Relaxed structures from a DFT study of the aqueous equilibrium [Ru(H2O)6]³⁺ + Br⁻ ⇌ [RuBr(H2O)5]²⁺ + H2O

They can include metastable forms and fragments. Learned potentials proposed many of the starting structures.

A dissolved species (1 Br, 10 H, 5 O and 1 Ru atoms, charge +2, doublet), relaxed in B3LYP-D4 in a continuum of water:
17
pbc="F F F"
Ru -0.016 -0.247 -0.157
Br -1.105 -2.192 -1.184
O 1.831 -0.764 -0.852
O -0.296 0.861 -1.916
O 0.389 -1.355 1.576
O 0.929 1.404 0.728
O -1.757 0.453 0.646
H -0.19 -2.126 1.714
H 2.246 -1.579 -0.516
H -2.207 -0.088 1.319
H 0.9 1.439 1.7
H -0.064 1.803 -1.828
H 0.652 2.282 0.409
H -1.2 0.848 -2.277
H 0.331 -0.835 2.398
H -2.437 0.814 0.05
H 1.995 -0.719 -1.811

A dissolved species (1 Br, 10 H, 5 O and 1 Ru atoms, charge +2, doublet), relaxed in B3LYP-D4 in a continuum of water:
17
pbc="F F F"
Ru -0.054 -0.298 -0.172
Br -1.254 -2.218 -1.116
O 1.738 -0.99 -0.865
O -0.272 0.769 -1.964
O 0.293 -1.347 1.61
O 1 1.325 0.632
O -1.752 0.539 0.588
H -0.206 -2.18 1.696
H 2.208 -0.414 -1.496
H -2.255 0.058 1.269
H 1.039 1.374 1.604
H -0.192 1.734 -1.859
H 0.74 2.209 0.316
H -1.116 0.627 -2.427
H 0.09 -0.836 2.414
H -2.391 0.934 -0.032
H 2.383 -1.285 -0.197

A dissolved species (1 Br, 10 H, 5 O and 1 Ru atoms, charge +2, doublet), relaxed in B3LYP-D4 in a continuum of water:
17
pbc="F F F"
Ru 0.079 0.293 0.206
Br 0.139 2.475 1.33
O 1.174 -0.576 1.699
O -1.652 -0.204 1.267
O -1.028 1.046 -1.339
O 1.834 0.634 -0.89
O 0.041 -1.578 -0.737
H 1.85 -1.223 1.426
H 0.666 -0.976 2.428
H -2.135 0.551 1.648
H -2.306 -0.702 0.744
H -1.997 0.965 -1.27
H -0.775 0.76 -2.236
H 1.808 1.414 -1.472
H 2.641 0.733 -0.354
H 0.497 -1.624 -1.596
H -0.834 -1.989 -0.856

A dissolved species (1 Br, 10 H, 5 O and 1 Ru atoms, charge +2, doublet), relaxed in B3LYP-D4 in a continuum of water:
17
pbc="F F F"
Ru -0.204 0.087 -0.194
Br -2.466 0.575 -1.011
O -0.328 -1.868 -0.945
O 0.678 0.649 -1.946
O 0.005 2.061 0.475
O -0.865 -0.525 1.636
O 1.74 -0.306 0.491
H 2.048 0.237 1.239
H -1.36 -1.363 1.695
H 0.533 0.097 -2.735
H 0.397 -2.447 -0.651
H 0.528 2.147 1.293
H -1.299 0.12 2.223
H 0.626 1.582 -2.218
H -0.832 2.527 0.65
H 1.945 -1.231 0.715
H -1.148 -2.342 -0.717

A dissolved species (1 Br, 10 H, 5 O and 1 Ru atoms, charge +2, doublet), relaxed in B3LYP-D4 in a continuum of water:
17
pbc="F F F"
Ru -0.056 -0.143 -0.19
Br -0.714 -1.242 -2.282
O 1.936 -0.036 -0.836
O 0.286 -1.917 0.758
O -2.026 -0.211 0.52
O 0.517 0.763 1.609
O -0.326 1.734 -0.943
H 2.589 -0.225 -0.138
H 2.164 -0.627 -1.576
H -0.482 -2.463 1.005
H 0.976 -2.512 0.411
H -2.313 0.605 0.969
H -2.701 -0.387 -0.161
H -0.175 1.248 2.092
H 1.296 1.346 1.568
H -1.23 2.032 -1.147
H 0.26 2.037 -1.66

A dissolved species (1 Br, 10 H, 5 O and 1 Ru atoms, charge +2, doublet), relaxed in B3LYP-D4 in a continuum of water:
17
pbc="F F F"
Ru 0.137 -0.209 -0.217
Br 0.916 -1.898 -1.818
O -1.768 -0.945 -0.262
O -0.51 1.232 1.159
O 1.982 0.646 -0.047
O 0.536 -1.499 1.386
O -0.287 1.131 -1.773
H -0.976 1.784 -1.552
H 0.907 -1.049 2.167
H -2.472 -0.322 -0.517
H 2.314 1.178 -0.792
H -0.836 0.896 2.013
H -0.579 0.715 -2.604
H 2.722 0.111 0.292
H -1.167 1.878 0.843
H -2.071 -1.421 0.533
H 1.152 -2.227 1.187

A dissolved species (1 Br, 10 H, 5 O and 1 Ru atoms, charge +2, doublet), relaxed in B3LYP-D4 in a continuum of water:
17
pbc="F F F"
Ru 0.135 -0.23 0.218
Br 1.328 -2.238 0.966
O -1.693 -1.257 0.23
O 0.425 -0.655 -1.758
O -0.243 0.346 2.142
O 1.91 0.882 0.284
O -0.894 1.487 -0.396
H -1.622 -2.228 0.25
H -2.266 -1.051 -0.53
H -0.001 -1.446 -2.133
H 1.331 -0.607 -2.114
H -1.178 0.362 2.416
H 0.165 1.181 2.435
H 1.952 1.594 -0.38
H 2.722 0.36 0.158
H -0.37 2.162 -0.864
H -1.699 1.339 -0.925

A dissolved species with 12 outer waters (1 Br, 34 H, 17 O and 1 Ru atoms, charge +2, doublet), relaxed in B3LYP-D4 in a continuum of water:
53
pbc="F F F"
Ru 0.524 -0.088 1.259
Br 1.032 0.398 3.653
O 2.046 -1.47 1.185
O -0.828 -1.602 1.877
O -0.985 1.281 1.219
O 1.848 1.414 0.615
O 0.101 -0.578 -0.691
H 2.43 -1.649 0.279
H 1.786 -2.35 1.577
H -1.453 -1.308 2.6
H -1.418 -1.835 1.118
H -1.933 0.967 1.171
H -0.828 2.033 0.589
H 1.33 2.159 0.219
H 2.497 1.134 -0.087
H 0.423 -0.016 -1.462
H -0.821 -0.9 -0.84
O 0.01 3.189 -0.331
H -0.031 4.107 -0.021
H -0.091 3.221 -1.318
O -3.96 -2.824 4.901
H -4.895 -2.903 4.652
H -3.58 -3.693 4.695
O 1.555 -1.98 -3.398
H 1.272 -1.042 -3.336
H 0.739 -2.494 -3.301
O 3.501 0.719 -1.358
H 3.589 -0.266 -1.322
H 4.395 1.084 -1.421
O 3.14 -1.953 -1.195
H 2.554 -2.078 -1.989
H 3.807 -2.656 -1.228
O -3.449 0.302 1.257
H -3.384 -0.076 2.168
H -4.215 0.895 1.251
O -2.675 -0.808 3.619
H -2.384 -0.185 4.303
H -3.151 -1.538 4.094
O -2.362 -1.591 -0.376
H -2.907 -2.243 -0.841
H -2.973 -0.94 0.04
O 1.506 4.921 -4.218
H 1.201 5.841 -4.161
H 1.64 4.769 -5.168
O 1.099 0.703 -2.734
H 0.658 1.567 -2.92
H 1.997 0.909 -2.394
O -0.145 3.118 -3.034
H 0.406 3.797 -3.502
H -1.019 3.143 -3.453
O 0.986 -3.664 2.262
H 1.245 -3.827 3.182
H 0.175 -3.113 2.314
